Relaxed structures from a DFT study of Al substituting for Si at the Σ11 (113)[1-10] symmetric tilt grain boundary in fluorite CoSi2

They can include metastable forms and reference structures, such as a clean host or a free molecule. Learned potentials proposed many of the starting structures, and made any amorphous part.

A periodic cell (AlCo60Si119), relaxed in r2SCAN with the first 26 atoms held:
180
Lattice="9.3966 6.233 0 -5.638 6.233 0 0 0 24.167" pbc="T T T"
Si -1.751 3.025 0.036
Si 1.753 2.995 0.038
Si 3.632 9.229 0.038
Si 0.128 9.258 0.036
Si -3.774 4.719 1.103
Si 3.744 4.719 1.103
Si 0.012 4.784 1.135
Si 1.891 11.017 1.135
Si -1.89 6.442 1.382
Si 5.627 6.442 1.382
Si 0.009 0.153 1.489
Si 1.889 6.386 1.489
Si 1.903 6.186 22.574
Si 3.783 12.419 22.574
Si -1.891 6.326 22.694
Si 5.626 6.326 22.694
Co -0.003 2.228 22.853
Co 1.876 8.461 22.853
Si -3.765 4.527 23.04
Si 3.752 4.527 23.04
Si -0.001 4.692 23.037
Si 1.878 10.925 23.037
Co -3.831 6.83 24.094
Co 3.687 6.83 24.094
Co 0.06 6.886 24.142
Co 7.578 6.886 24.142
Co -1.873 4.112 2.032
Co 5.644 4.111 2.032
Co 1.87 4.047 2.055
Co 3.749 10.28 2.054
Si 1.883 1.768 2.287
Si 0 8.034 2.284
Si 3.761 8.001 2.285
Si 7.515 8.034 2.284
Si -0.013 3.497 3.292
Si 3.768 3.495 3.277
Si 1.868 9.728 3.289
Si 5.648 9.729 3.275
Co -1.874 7.447 3.449
Co 5.641 7.447 3.449
Co -0.004 1.219 3.479
Co 1.878 7.45 3.48
Si 1.878 5.197 4.048
Si 3.757 11.431 4.046
Si -1.877 5.205 4.053
Si 5.64 5.205 4.053
Si -3.753 6.888 4.719
Si -0.005 6.898 4.742
Si 3.765 6.886 4.722
Si 7.51 6.898 4.741
Co -3.758 4.639 5.25
Co -0.002 4.644 5.263
Co 3.76 4.637 5.252
Co 1.879 10.876 5.258
Si -1.872 8.562 5.545
Si 1.879 8.57 5.549
Si 5.641 8.564 5.542
Si -0.006 2.337 5.551
Si -1.884 4.074 6.441
Si 1.88 4.065 6.431
Si 5.637 4.073 6.44
Si 3.76 10.3 6.429
Co 1.879 1.755 6.718
Co 3.76 7.989 6.723
Co 0.006 8.006 6.756
Co 7.511 8.007 6.756
Si -3.771 5.747 7.248
Si 3.754 5.745 7.248
Si 7.531 5.753 7.246
Si 0.007 5.752 7.252
Si 0.002 1.205 7.947
Si 1.886 7.435 7.95
Si -1.883 7.444 7.952
Si 5.632 7.441 7.954
Co -1.89 5.203 8.499
Co 1.88 5.189 8.508
Co 5.647 5.209 8.496
Co 3.757 11.415 8.509
Si -1.907 2.912 8.731
Si 1.888 2.871 8.675
Si 0.02 9.147 8.729
Si 3.767 9.101 8.674
Si -3.68 4.619 9.715
Si -0.075 4.629 9.671
Si 3.846 4.615 9.692
Si 1.807 10.86 9.683
Co -0.024 2.362 9.963
Co 5.603 8.53 10.015
Co -1.84 8.566 9.975
Co 1.922 8.573 9.997
Si 1.859 6.297 10.492
Si 9.33 6.297 10.5
Si -1.829 6.159 10.611
Si 5.649 6.163 10.603
Co 1.881 4.018 10.759
Co 3.762 10.255 10.774
Al 1.893 1.524 10.899
Si 3.761 7.789 10.957
Si 0.021 7.969 10.959
Si 7.511 7.973 10.961
Co 0.082 5.643 12.017
Co 7.57 5.643 12.017
Si 0.147 3.234 12.113
Si 3.614 3.21 12.109
Co -3.827 5.598 12.112
Co 3.693 5.595 12.057
Si 1.999 9.481 12.124
Si 5.51 9.453 12.127
Si 3.745 7.694 13.221
Si 0.014 7.75 13.189
Si 7.529 7.753 13.191
Si 1.863 1.444 13.262
Si -1.862 6.026 13.468
Si 5.643 6.034 13.468
Si 1.871 6.09 13.575
Si 3.735 12.314 13.576
Co -1.882 8.357 14.123
Co 1.888 8.428 14.141
Co 5.628 8.364 14.121
Co 0.002 2.189 14.151
Si -3.76 4.444 14.376
Si 3.758 4.437 14.358
Si -0.001 4.471 14.363
Si 1.871 10.706 14.378
Si -1.894 2.749 15.363
Si 1.891 2.744 15.382
Si -0.009 8.982 15.361
Si 3.769 8.982 15.378
Co -1.879 5.027 15.542
Co 5.627 5.03 15.537
Co 1.883 5.023 15.565
Co 3.755 11.257 15.575
Si 0.001 1.045 16.141
Si -1.881 7.272 16.144
Si 1.88 7.279 16.134
Si 5.634 7.273 16.142
Si -3.753 5.579 16.828
Si -0.003 5.592 16.808
Si 3.762 5.58 16.831
Si 7.506 5.592 16.809
Co -0.001 7.843 17.338
Co 3.759 7.836 17.349
Co 7.514 7.843 17.339
Co 1.882 1.602 17.352
Si -1.885 3.917 17.635
Si 1.884 3.911 17.641
Si 5.63 3.918 17.633
Si 3.761 10.143 17.644
Si -0.001 2.185 18.518
Si -1.876 8.412 18.53
Si 1.878 8.418 18.517
Si 5.639 8.412 18.528
Co 0.001 4.496 18.811
Co 1.876 10.729 18.811
Co -3.758 4.478 18.852
Co 3.759 4.477 18.852
Si -3.767 6.734 19.342
Si 0.007 6.739 19.334
Si 3.75 6.734 19.34
Si 7.524 6.739 19.336
Si -1.872 5.05 20.039
Si 1.874 5.05 20.037
Si 5.643 5.05 20.041
Si 3.752 11.284 20.036
Co -0.002 1.067 20.594
Co -1.876 7.287 20.593
Co 1.879 7.3 20.593
Co 5.64 7.288 20.592
Si 3.764 3.344 20.827
Si -0.007 3.383 20.761
Si 1.871 9.617 20.761
Si 5.643 9.578 20.827
Si 1.951 1.623 21.765
Si -0.079 7.878 21.784
Si 3.83 7.856 21.766
Si 7.437 7.878 21.785
Co 1.85 3.908 22.082
Co -1.854 3.959 22.096
Co 5.663 3.959 22.097
Co 3.729 10.141 22.081

A periodic cell (AlCo60Si119), relaxed in r2SCAN with the first 26 atoms held:
180
Lattice="9.3966 6.233 0 -5.638 6.233 0 0 0 24.167" pbc="T T T"
Si -1.751 3.025 0.036
Si 1.753 2.995 0.038
Si 3.632 9.229 0.038
Si 0.128 9.258 0.036
Si -3.774 4.719 1.103
Si 3.744 4.719 1.103
Si 0.012 4.784 1.135
Si 1.891 11.017 1.135
Si -1.89 6.442 1.382
Si 5.627 6.442 1.382
Si 0.009 0.153 1.489
Si 1.889 6.386 1.489
Si 1.903 6.186 22.574
Si 3.783 12.419 22.574
Si -1.891 6.326 22.694
Si 5.626 6.326 22.694
Co -0.003 2.228 22.853
Co 1.876 8.461 22.853
Si -3.765 4.527 23.04
Si 3.752 4.527 23.04
Si -0.001 4.692 23.037
Si 1.878 10.925 23.037
Co -3.831 6.83 24.094
Co 3.687 6.83 24.094
Co 0.06 6.886 24.142
Co 7.578 6.886 24.142
Co -1.873 4.11 2.031
Co 5.644 4.111 2.032
Co 1.87 4.047 2.055
Co 3.749 10.279 2.054
Si 1.883 1.768 2.287
Si -0.001 8.034 2.285
Si 3.762 8.001 2.287
Si 7.516 8.034 2.285
Si -0.012 3.495 3.29
Si 3.769 3.494 3.276
Si 1.867 9.728 3.291
Si 5.648 9.725 3.273
Co -0.003 1.217 3.48
Co -1.874 7.446 3.451
Co 5.642 7.445 3.45
Co 1.876 7.451 3.481
Si 1.878 5.197 4.047
Si 3.757 11.429 4.046
Si -1.877 5.204 4.051
Si 5.64 5.203 4.054
Si -3.752 6.885 4.72
Si -0.006 6.898 4.746
Si 3.764 6.885 4.72
Si 7.512 6.896 4.743
Co -3.756 4.634 5.246
Co -0.003 4.643 5.259
Co 3.76 4.636 5.252
Co 1.877 10.875 5.262
Si -1.872 8.562 5.544
Si 5.644 8.56 5.544
Si -0.004 2.335 5.551
Si 1.874 8.568 5.553
Si -1.882 4.069 6.438
Si 1.878 4.064 6.426
Si 5.635 4.073 6.444
Si 3.761 10.293 6.424
Co 1.882 1.754 6.721
Co 3.759 7.984 6.721
Co -0.002 8.008 6.766
Co 7.516 8.004 6.76
Si -3.762 5.744 7.239
Si 3.751 5.743 7.249
Si 0.005 5.751 7.248
Si 7.525 5.747 7.255
Si 0.005 1.199 7.944
Si -1.885 7.437 7.956
Si 1.884 7.437 7.952
Si 5.633 7.435 7.952
Co -1.883 5.2 8.499
Co 1.874 5.187 8.501
Co 5.634 5.202 8.508
Co 3.769 11.415 8.495
Si -1.885 2.906 8.736
Si 1.89 2.87 8.666
Si -0.008 9.147 8.741
Si 3.768 9.098 8.67
Si -3.672 4.604 9.696
Si -0.077 4.635 9.678
Si 3.83 4.618 9.697
Si 1.815 10.876 9.677
Co 0.032 2.352 9.979
Co -1.904 8.535 10.012
Co 5.617 8.522 10.008
Co 1.904 8.593 9.989
Si -0.007 0.073 10.464
Si 1.846 6.308 10.479
Si -1.869 6.17 10.601
Si 5.65 6.152 10.628
Co 1.867 4.011 10.754
Co 3.775 10.245 10.752
Si 1.878 1.57 10.948
Si 3.754 7.798 10.943
Si 7.533 7.953 10.944
Si 0.008 7.971 10.957
Co 7.664 5.671 11.949
Co -3.816 5.611 12.042
Co 3.613 5.618 11.995
Co 0.061 5.651 12.003
Si 3.618 3.244 12.122
Si 0.105 3.255 12.113
Si 2.024 9.501 12.126
Si 5.523 9.466 12.113
Si 1.862 1.472 13.215
Si 3.75 7.712 13.22
Si 0.015 7.764 13.187
Si 7.527 7.779 13.184
Al 5.651 6.001 13.419
Si -1.87 6.046 13.456
Si 1.869 6.101 13.573
Si 3.743 12.339 13.572
Co 0.009 2.213 14.137
Co -1.891 8.368 14.114
Co 1.89 8.431 14.142
Co 5.631 8.436 14.121
Si 3.763 4.443 14.393
Si -3.758 4.483 14.361
Si -0.004 4.491 14.368
Si 1.875 10.703 14.409
Si -1.889 2.769 15.361
Si 1.891 2.758 15.376
Si -0.011 8.974 15.369
Si 3.769 8.998 15.378
Co -1.881 5.052 15.535
Co 1.88 5.034 15.569
Co 5.632 5 15.602
Co 3.763 11.28 15.571
Si -0.001 1.064 16.131
Si -1.881 7.288 16.143
Si 1.882 7.286 16.135
Si 5.635 7.272 16.106
Si -3.751 5.591 16.832
Si -0.005 5.596 16.809
Si 3.763 5.586 16.843
Si 7.511 5.602 16.82
Co 1.88 1.613 17.348
Co 0 7.839 17.346
Co 3.762 7.844 17.343
Co 7.514 7.854 17.332
Si -1.886 3.928 17.629
Si 1.884 3.919 17.642
Si 3.765 10.153 17.64
Si 5.631 3.91 17.656
Si -0.004 2.189 18.515
Si -1.877 8.416 18.53
Si 1.882 8.421 18.517
Si 5.64 8.415 18.521
Co -0.003 4.498 18.811
Co 1.884 10.729 18.82
Co -3.755 4.482 18.851
Co 3.755 4.479 18.863
Si -3.767 6.739 19.338
Si 0.007 6.74 19.34
Si 3.752 6.738 19.336
Si 7.523 6.742 19.328
Si -1.873 5.051 20.041
Si 1.871 5.052 20.04
Si 5.645 5.052 20.042
Si 3.757 11.286 20.038
Co -0.001 1.069 20.591
Co -1.877 7.288 20.593
Co 1.88 7.301 20.593
Co 5.641 7.29 20.59
Si 3.763 3.344 20.831
Si -0.008 3.385 20.761
Si 1.873 9.616 20.764
Si 5.644 9.58 20.824
Si 1.95 1.623 21.766
Si -0.08 7.878 21.785
Si 3.831 7.857 21.766
Si 7.437 7.878 21.783
Co 1.849 3.908 22.083
Co -1.854 3.96 22.097
Co 5.662 3.959 22.097
Co 3.73 10.141 22.083

A periodic cell (AlCo60Si119), relaxed in r2SCAN with the first 26 atoms held:
180
Lattice="9.3966 6.233 0 -5.638 6.233 0 0 0 24.167" pbc="T T T"
Si -1.751 3.025 0.036
Si 1.753 2.995 0.038
Si 3.632 9.229 0.038
Si 0.128 9.258 0.036
Si -3.774 4.719 1.103
Si 3.744 4.719 1.103
Si 0.012 4.784 1.135
Si 1.891 11.017 1.135
Si -1.89 6.442 1.382
Si 5.627 6.442 1.382
Si 0.009 0.153 1.489
Si 1.889 6.386 1.489
Si 1.903 6.186 22.574
Si 3.783 12.419 22.574
Si -1.891 6.326 22.694
Si 5.626 6.326 22.694
Co -0.003 2.228 22.853
Co 1.876 8.461 22.853
Si -3.765 4.527 23.04
Si 3.752 4.527 23.04
Si -0.001 4.692 23.037
Si 1.878 10.925 23.037
Co -3.831 6.83 24.094
Co 3.687 6.83 24.094
Co 0.06 6.886 24.142
Co 7.578 6.886 24.142
Co -1.873 4.11 2.03
Co 5.645 4.11 2.031
Co 1.87 4.045 2.054
Co 3.749 10.279 2.055
Si 1.883 1.766 2.287
Si 0 8.033 2.286
Si 3.761 8 2.289
Si 7.515 8.033 2.286
Si -0.013 3.491 3.287
Si 3.769 3.489 3.273
Si 1.867 9.726 3.293
Si 5.648 9.724 3.275
Co -0.004 1.214 3.481
Co -1.874 7.443 3.451
Co 1.876 7.448 3.483
Co 5.642 7.443 3.452
Si 1.878 5.194 4.047
Si 3.756 11.426 4.049
Si -1.879 5.2 4.052
Si 5.642 5.201 4.054
Si -3.753 6.878 4.715
Si -0.005 6.893 4.748
Si 3.763 6.882 4.727
Si 7.51 6.894 4.745
Co 3.763 4.629 5.245
Co -3.758 4.63 5.251
Co -0.005 4.637 5.254
Co 1.878 10.872 5.264
Si -1.87 8.555 5.546
Si 5.64 8.557 5.547
Si -0.005 2.33 5.552
Si 1.874 8.564 5.558
Si 1.88 4.044 6.412
Si -1.881 4.067 6.442
Si 5.634 4.069 6.445
Si 3.759 10.294 6.433
Co 1.882 1.735 6.716
Co 3.755 7.984 6.729
Co 0.002 8.002 6.768
Co 7.513 8.001 6.764
Si -3.762 5.732 7.25
Si 0.012 5.742 7.25
Si 3.744 5.738 7.244
Si 7.522 5.746 7.255
Si 0.003 1.197 7.944
Si -1.88 7.427 7.953
Si 1.882 7.418 7.981
Si 5.628 7.44 7.959
Co 1.878 5.131 8.46
Co -1.873 5.192 8.506
Co 5.625 5.208 8.506
Co 3.76 11.42 8.508
Si 1.886 2.845 8.667
Si -1.88 2.904 8.74
Si -0.009 9.148 8.738
Si 3.764 9.104 8.676
Si -3.674 4.615 9.698
Si -0.058 4.625 9.692
Si 3.82 4.611 9.704
Si 1.803 10.89 9.683
Co 0.025 2.329 9.991
Co -1.905 8.519 10.003
Co 5.622 8.541 10.012
Co 1.905 8.631 9.994
Si -0.024 0.07 10.492
Al 1.851 6.298 10.533
Si -1.86 6.162 10.608
Si 5.643 6.167 10.61
Co 1.88 3.95 10.767
Co 3.767 10.269 10.77
Si 1.882 1.553 10.951
Si 3.767 7.833 10.957
Si 0 8.002 10.962
Si 7.523 7.958 10.957
Co 7.597 5.666 12.017
Si 3.673 3.222 12.119
Si 0.082 3.25 12.121
Co -3.83 5.613 12.067
Co 0.001 5.622 12.066
Co 3.757 5.582 12.087
Si 2.006 9.496 12.123
Si 5.507 9.465 12.124
Si 1.867 1.478 13.222
Si 0.008 7.748 13.194
Si 3.753 7.694 13.223
Si 7.533 7.766 13.191
Si -1.886 6.044 13.485
Si 5.661 6.046 13.48
Si 1.872 6.074 13.537
Si 3.748 12.333 13.58
Co 0.01 2.198 14.147
Co -1.889 8.371 14.127
Co 1.888 8.428 14.132
Co 5.637 8.382 14.122
Si -3.759 4.454 14.378
Si -0.01 4.485 14.37
Si 3.766 4.45 14.37
Si 1.878 10.71 14.376
Si -1.885 2.76 15.366
Si 1.889 2.76 15.377
Si -0.007 8.988 15.359
Si 3.768 8.986 15.375
Co 5.639 5.037 15.544
Co -1.888 5.038 15.551
Co 1.884 5.037 15.558
Co 3.76 11.265 15.571
Si 0.001 1.054 16.138
Si -1.881 7.281 16.145
Si 1.881 7.288 16.129
Si 5.637 7.281 16.14
Si -3.756 5.588 16.836
Si -0.003 5.599 16.804
Si 3.764 5.586 16.826
Si 7.513 5.6 16.812
Co 1.881 1.612 17.349
Co 0.001 7.85 17.338
Co 3.76 7.842 17.348
Co 7.516 7.85 17.34
Si -1.887 3.924 17.638
Si 1.885 3.921 17.636
Si 5.634 3.923 17.634
Si 3.763 10.149 17.641
Si 0 2.191 18.517
Si -1.876 8.417 18.528
Si 1.88 8.422 18.516
Si 5.64 8.416 18.529
Co 0.001 4.501 18.809
Co 3.761 4.482 18.85
Co 1.88 10.732 18.813
Co -3.759 4.482 18.855
Si -3.766 6.739 19.339
Si 0.007 6.743 19.334
Si 3.752 6.738 19.339
Si 7.524 6.743 19.335
Si -1.872 5.053 20.041
Si 1.875 5.053 20.035
Si 5.644 5.053 20.04
Si 3.753 11.287 20.039
Co -0.001 1.07 20.593
Co -1.876 7.29 20.591
Co 1.879 7.301 20.592
Co 5.641 7.289 20.592
Si 3.764 3.348 20.825
Si -0.007 3.387 20.76
Si 1.872 9.618 20.761
Si 5.644 9.579 20.827
Si 1.952 1.624 21.766
Si -0.079 7.879 21.783
Si 3.83 7.857 21.766
Si 7.438 7.879 21.785
Co 1.85 3.909 22.081
Co -1.854 3.96 22.096
Co 5.663 3.96 22.096
Co 3.729 10.141 22.082

A periodic cell (AlCo60Si119), relaxed in r2SCAN with the first 26 atoms held:
180
Lattice="9.3966 6.233 0 -5.638 6.233 0 0 0 24.167" pbc="T T T"
Si -1.751 3.025 0.036
Si 1.753 2.995 0.038
Si 3.632 9.229 0.038
Si 0.128 9.258 0.036
Si -3.774 4.719 1.103
Si 3.744 4.719 1.103
Si 0.012 4.784 1.135
Si 1.891 11.017 1.135
Si -1.89 6.442 1.382
Si 5.627 6.442 1.382
Si 0.009 0.153 1.489
Si 1.889 6.386 1.489
Si 1.903 6.186 22.574
Si 3.783 12.419 22.574
Si -1.891 6.326 22.694
Si 5.626 6.326 22.694
Co -0.003 2.228 22.853
Co 1.876 8.461 22.853
Si -3.765 4.527 23.04
Si 3.752 4.527 23.04
Si -0.001 4.692 23.037
Si 1.878 10.925 23.037
Co -3.831 6.83 24.094
Co 3.687 6.83 24.094
Co 0.06 6.886 24.142
Co 7.578 6.886 24.142
Co -1.873 4.109 2.031
Co 5.644 4.109 2.032
Co 1.869 4.045 2.054
Co 3.749 10.278 2.054
Si 1.881 1.766 2.289
Si -0.001 8.032 2.286
Si 3.762 8 2.289
Si 7.515 8.032 2.287
Si -0.013 3.49 3.289
Si 3.767 3.488 3.272
Si 1.868 9.722 3.288
Si 5.647 9.722 3.277
Co -0.005 1.213 3.483
Co -1.876 7.441 3.451
Co 1.878 7.446 3.482
Co 5.643 7.442 3.454
Si 1.875 5.192 4.047
Si 3.759 11.425 4.048
Si -1.879 5.198 4.054
Si 5.64 5.199 4.055
Si -3.755 6.88 4.723
Si -0.006 6.889 4.739
Si 3.765 6.879 4.726
Si 7.51 6.891 4.75
Co 3.755 4.628 5.245
Co -3.757 4.629 5.252
Co -0.005 4.634 5.26
Co 1.881 10.867 5.256
Si -1.875 8.554 5.545
Si -0.01 2.329 5.555
Si 1.878 8.56 5.555
Si 5.642 8.553 5.553
Si -1.884 4.064 6.444
Si 1.878 4.058 6.429
Si 5.634 4.05 6.425
Si 3.76 10.29 6.432
Co 1.877 1.749 6.723
Co 3.761 7.977 6.731
Co 0 7.987 6.757
Co 7.512 7.998 6.77
Si -3.766 5.739 7.247
Si 3.75 5.731 7.247
Si 0.01 5.737 7.251
Si 7.523 5.739 7.251
Si -1.886 7.432 7.949
Si 0.001 1.198 7.951
Si 1.885 7.423 7.952
Si 5.631 7.415 7.99
Co -1.878 5.203 8.501
Co 1.875 5.174 8.508
Co 5.634 5.151 8.458
Co 3.762 11.418 8.506
Si -1.888 2.911 8.739
Si 1.885 2.86 8.675
Si -0.008 9.118 8.736
Si 3.765 9.1 8.675
Si -3.678 4.629 9.698
Si -0.077 4.628 9.681
Si 3.833 4.597 9.696
Si 1.811 10.853 9.671
Co 0.025 2.342 9.993
Co -1.91 8.511 10.011
Co 1.908 8.568 9.994
Co 5.615 8.584 10.007
Si -0.038 0.066 10.492
Si 1.86 6.29 10.496
Si -1.869 6.158 10.614
Al 5.659 6.139 10.661
Co 1.867 4.006 10.764
Co 3.767 10.256 10.767
Si 3.761 7.804 10.949
Si 1.873 1.554 10.952
Si 0.006 7.952 10.954
Si 7.519 7.977 10.958
Co 0.06 5.65 12.017
Si 3.623 3.228 12.116
Si 0.109 3.254 12.124
Co -3.818 5.606 12.071
Co 3.625 5.588 12.094
Co 7.663 5.64 12.068
Si 2.02 9.487 12.122
Si 5.511 9.461 12.123
Si 1.866 1.478 13.22
Si 3.739 7.697 13.222
Si 0.013 7.773 13.186
Si 7.539 7.758 13.194
Si 5.648 6.024 13.442
Si -1.872 6.047 13.471
Si 1.852 6.111 13.595
Si 3.767 12.342 13.604
Co 0.013 2.214 14.15
Co -1.888 8.379 14.116
Co 1.884 8.446 14.146
Co 5.63 8.368 14.115
Si -3.757 4.448 14.373
Si -0.007 4.49 14.376
Si 3.749 4.459 14.37
Si 1.886 10.728 14.372
Si -1.892 2.759 15.361
Si 1.895 2.764 15.381
Si -0.014 8.999 15.36
Si 3.771 8.992 15.376
Co -1.886 5.042 15.541
Co 5.631 5.046 15.53
Co 1.875 5.04 15.581
Co 3.77 11.268 15.584
Si 0.001 1.058 16.138
Si -1.882 7.286 16.138
Si 1.88 7.294 16.136
Si 5.636 7.286 16.141
Si -3.748 5.591 16.839
Si -0.011 5.606 16.814
Si 3.764 5.59 16.83
Si 7.51 5.602 16.806
Co 1.883 1.614 17.35
Co 3.761 7.845 17.35
Co -0.003 7.858 17.337
Co 7.515 7.852 17.339
Si -1.885 3.926 17.635
Si 1.883 3.92 17.645
Si 5.632 3.932 17.63
Si 3.765 10.15 17.646
Si 0 2.192 18.517
Si -1.876 8.419 18.529
Si 1.878 8.425 18.517
Si 5.641 8.418 18.529
Co -0.002 4.502 18.814
Co 1.878 10.736 18.81
Co -3.755 4.483 18.856
Co 3.761 4.484 18.852
Si -3.766 6.74 19.34
Si 0.007 6.747 19.332
Si 3.75 6.74 19.34
Si 7.525 6.745 19.334
Si -1.873 5.055 20.044
Si 1.874 5.055 20.037
Si 5.645 5.054 20.041
Si 3.753 11.287 20.037
Co -0.001 1.07 20.592
Co -1.877 7.291 20.592
Co 1.879 7.304 20.592
Co 5.641 7.29 20.592
Si 3.765 3.349 20.826
Si -0.008 3.387 20.761
Si 1.872 9.621 20.76
Si 5.644 9.58 20.828
Si 1.951 1.625 21.766
Si -0.08 7.88 21.784
Si 3.831 7.857 21.766
Si 7.438 7.879 21.785
Co 1.85 3.909 22.081
Co -1.854 3.96 22.098
Co 5.663 3.961 22.096
Co 3.729 10.142 22.081

A periodic cell (AlCo60Si119), relaxed in r2SCAN with the first 26 atoms held:
180
Lattice="9.3966 6.233 0 -5.638 6.233 0 0 0 24.167" pbc="T T T"
Si -1.751 3.025 0.036
Si 1.753 2.995 0.038
Si 3.632 9.229 0.038
Si 0.128 9.258 0.036
Si -3.774 4.719 1.103
Si 3.744 4.719 1.103
Si 0.012 4.784 1.135
Si 1.891 11.017 1.135
Si -1.89 6.442 1.382
Si 5.627 6.442 1.382
Si 0.009 0.153 1.489
Si 1.889 6.386 1.489
Si 1.903 6.186 22.574
Si 3.783 12.419 22.574
Si -1.891 6.326 22.694
Si 5.626 6.326 22.694
Co -0.003 2.228 22.853
Co 1.876 8.461 22.853
Si -3.765 4.527 23.04
Si 3.752 4.527 23.04
Si -0.001 4.692 23.037
Si 1.878 10.925 23.037
Co -3.831 6.83 24.094
Co 3.687 6.83 24.094
Co 0.06 6.886 24.142
Co 7.578 6.886 24.142
Co -1.872 4.109 2.03
Co 5.645 4.111 2.032
Co 1.869 4.045 2.053
Co 3.749 10.279 2.055
Si 1.881 1.766 2.287
Si -0.001 8.034 2.285
Si 3.762 8.001 2.288
Si 7.515 8.033 2.286
Si -0.013 3.491 3.29
Si 3.767 3.49 3.271
Si 1.866 9.73 3.293
Si 5.648 9.723 3.273
Co -1.876 7.444 3.449
Co -0.004 1.214 3.482
Co 5.642 7.443 3.452
Co 1.875 7.451 3.481
Si 1.872 5.196 4.042
Si -1.875 5.201 4.051
Si 5.638 5.201 4.056
Si 3.757 11.426 4.051
Si -3.753 6.882 4.72
Si -0.007 6.894 4.741
Si 3.762 6.885 4.723
Si 7.51 6.894 4.747
Co -3.752 4.631 5.244
Co 3.75 4.632 5.239
Co -0.003 4.638 5.259
Co 1.875 10.875 5.266
Si -1.872 8.56 5.542
Si 5.642 8.558 5.548
Si -0.005 2.33 5.554
Si 1.869 8.569 5.553
Si -1.881 4.062 6.442
Si 1.877 4.056 6.427
Si 5.625 4.066 6.437
Si 3.763 10.298 6.43
Co 1.885 1.75 6.72
Co 3.75 7.992 6.721
Co -0.004 7.997 6.76
Co 7.515 7.998 6.765
Si -3.746 5.741 7.235
Si 3.724 5.746 7.229
Si 0.008 5.741 7.251
Si 7.522 5.736 7.276
Si 0.008 1.191 7.947
Si 1.88 7.418 7.943
Si -1.882 7.429 7.956
Si 5.623 7.436 7.954
Co -1.872 5.189 8.506
Co 1.867 5.163 8.509
Co 5.568 5.205 8.469
Co 3.82 11.417 8.491
Si -1.883 2.892 8.745
Si 1.883 2.85 8.676
Si -0.004 9.136 8.742
Si 3.757 9.104 8.686
Si -3.664 4.592 9.704
Si -0.075 4.611 9.691
Si 3.829 4.586 9.704
Al 1.787 10.855 9.703
Co 0.028 2.325 10.001
Co -1.91 8.509 10.017
Co 1.914 8.49 9.994
Co 5.624 8.52 10.017
Si -0.012 0.036 10.496
Si 1.854 6.27 10.511
Si -1.866 6.147 10.616
Si 5.624 6.159 10.607
Co 1.877 4.004 10.77
Co 3.799 10.225 10.786
Si 1.877 1.543 10.958
Si 3.768 7.777 10.957
Si 0.004 7.937 10.952
Si 7.526 7.923 10.957
Co 0.064 5.635 12.028
Si 0.109 3.24 12.124
Si 3.639 3.218 12.121
Co -3.809 5.592 12.073
Co 3.695 5.589 12.08
Co 7.589 5.657 12.082
Si 5.532 9.45 12.128
Si 2.007 9.478 12.109
Si 1.87 1.466 13.224
Si 3.75 7.702 13.225
Si 0.017 7.762 13.186
Si 7.535 7.765 13.196
Si -1.867 6.038 13.476
Si 5.648 6.041 13.48
Si 1.87 6.096 13.578
Si 3.756 12.327 13.585
Co 0.013 2.201 14.148
Co -1.882 8.37 14.119
Co 1.89 8.436 14.138
Co 5.634 8.373 14.126
Si -3.755 4.45 14.376
Si 3.761 4.449 14.372
Si -0.001 4.481 14.373
Si 1.88 10.718 14.367
Si -1.886 2.756 15.367
Si 1.896 2.756 15.379
Si -0.006 8.99 15.361
Si 3.77 8.989 15.379
Co -1.881 5.036 15.544
Co 5.634 5.035 15.546
Co 1.884 5.032 15.572
Co 3.766 11.264 15.577
Si 0.003 1.052 16.138
Si -1.879 7.28 16.142
Si 1.883 7.287 16.133
Si 5.638 7.278 16.143
Si -3.749 5.586 16.835
Si -0.003 5.599 16.81
Si 3.765 5.586 16.833
Si 7.514 5.597 16.808
Co 1.884 1.609 17.35
Co 0.001 7.849 17.338
Co 3.762 7.841 17.35
Co 7.518 7.848 17.341
Si -1.883 3.922 17.637
Si 1.886 3.916 17.642
Si 5.633 3.922 17.636
Si 3.765 10.148 17.644
Si 0.002 2.189 18.518
Si -1.874 8.416 18.529
Si 1.88 8.422 18.517
Si 5.642 8.416 18.529
Co 0.001 4.5 18.812
Co 1.88 10.732 18.812
Co -3.755 4.481 18.855
Co 3.761 4.481 18.854
Si -3.765 6.738 19.34
Si 0.008 6.743 19.334
Si 3.752 6.737 19.341
Si 7.525 6.742 19.336
Si -1.871 5.052 20.042
Si 1.875 5.053 20.038
Si 5.646 5.052 20.041
Si 3.755 11.286 20.038
Co 0 1.069 20.593
Co -1.876 7.29 20.592
Co 1.879 7.302 20.593
Co 5.641 7.289 20.593
Si 3.765 3.347 20.827
Si -0.007 3.386 20.761
Si 1.872 9.619 20.761
Si 5.644 9.579 20.828
Si 1.952 1.624 21.766
Si -0.079 7.878 21.784
Si 3.831 7.857 21.767
Si 7.438 7.878 21.784
Co 1.85 3.908 22.082
Co -1.854 3.959 22.097
Co 5.663 3.96 22.097
Co 3.729 10.141 22.082
